Relaxed structures: Cs2PdCuCl6

In Cs2PdCuCl6, a fraction x of the Cs atoms was replaced by Rb. Every composition used one cell of 10 atoms with 2 of these sites, and the atoms and the lattice relaxed.

Cs2PdCuCl6 (I4/mmm), relaxed in HISS:
{"group": "I4/mmm", "cell": {"a": 7.165, "c": 10.301}, "sites": [["Cl", "4e", 0, 0, 0.2112], ["Cl", "8h", 0.2295, 0.2295, 0.5], ["Cs", "4d", 0, 0.5, 0.25], ["Cu", "2a", 0, 0, 0], ["Pd", "2b", 0, 0, 0.5]]}

Cs2PdCuCl6 (I4/mmm), relaxed in HSE06:
{"group": "I4/mmm", "cell": {"a": 7.246, "c": 10.379}, "sites": [["Cl", "4e", 0, 0, 0.2098], ["Cl", "8h", 0.2277, 0.2277, 0.5], ["Cs", "4d", 0, 0.5, 0.25], ["Cu", "2a", 0, 0, 0], ["Pd", "2b", 0, 0, 0.5]]}

CsRbPdCuCl6 (I-4m2), unstable to distortion according to a learned potential, relaxed in PBEsol:
{"group": "I-4m2", "cell": {"a": 6.928, "c": 9.696}, "sites": [["Cl", "4e", 0, 0, 0.2384], ["Cl", "8g", 0.2453, 0.2453, 0.5], ["Cs", "2d", 0, 0.5, 0.75], ["Cu", "2a", 0, 0, 0], ["Pd", "2b", 0, 0, 0.5], ["Rb", "2c", 0, 0.5, 0.25]]}

CsRbPdCuCl6 (I-4m2), unstable to distortion according to a learned potential, relaxed in HISS:
{"group": "I-4m2", "cell": {"a": 7.119, "c": 10.113}, "sites": [["Cl", "4e", 0, 0, 0.2163], ["Cl", "8g", 0.2309, 0.2309, 0.5], ["Cs", "2d", 0, 0.5, 0.75], ["Cu", "2a", 0, 0, 0], ["Pd", "2b", 0, 0, 0.5], ["Rb", "2c", 0, 0.5, 0.25]]}

CsRbPdCuCl6 (I-4m2), unstable to distortion according to a learned potential, relaxed in HSE06:
{"group": "I-4m2", "cell": {"a": 7.191, "c": 10.15}, "sites": [["Cl", "4e", 0, 0, 0.216], ["Cl", "8g", 0.2297, 0.2297, 0.5], ["Cs", "2d", 0, 0.5, 0.75], ["Cu", "2a", 0, 0, 0], ["Pd", "2b", 0, 0, 0.5], ["Rb", "2c", 0, 0.5, 0.25]]}

Rb2PdCuCl6 (Fm-3m), unstable to distortion according to a learned potential, relaxed in PBEsol:
{"group": "Fm-3m", "cell": {"a": 9.68}, "sites": [["Cl", "24e", 0, 0, 0.2487], ["Cu", "4a", 0, 0, 0], ["Pd", "4b", 0, 0, 0.5], ["Rb", "8c", 0.25, 0.25, 0.25]]}

Rb2PdCuCl6 (Fm-3m), unstable to distortion according to a learned potential, relaxed in HISS:
{"group": "Fm-3m", "cell": {"a": 9.803}, "sites": [["Cl", "24e", 0, 0, 0.2538], ["Cu", "4a", 0, 0, 0], ["Pd", "4b", 0, 0, 0.5], ["Rb", "8c", 0.25, 0.25, 0.25]]}

Rb2PdCuCl6 (Fm-3m), unstable to distortion according to a learned potential, relaxed in HSE06:
{"group": "Fm-3m", "cell": {"a": 9.848}, "sites": [["Cl", "24e", 0, 0, 0.2527], ["Cu", "4a", 0, 0, 0], ["Pd", "4b", 0, 0, 0.5], ["Rb", "8c", 0.25, 0.25, 0.25]]}
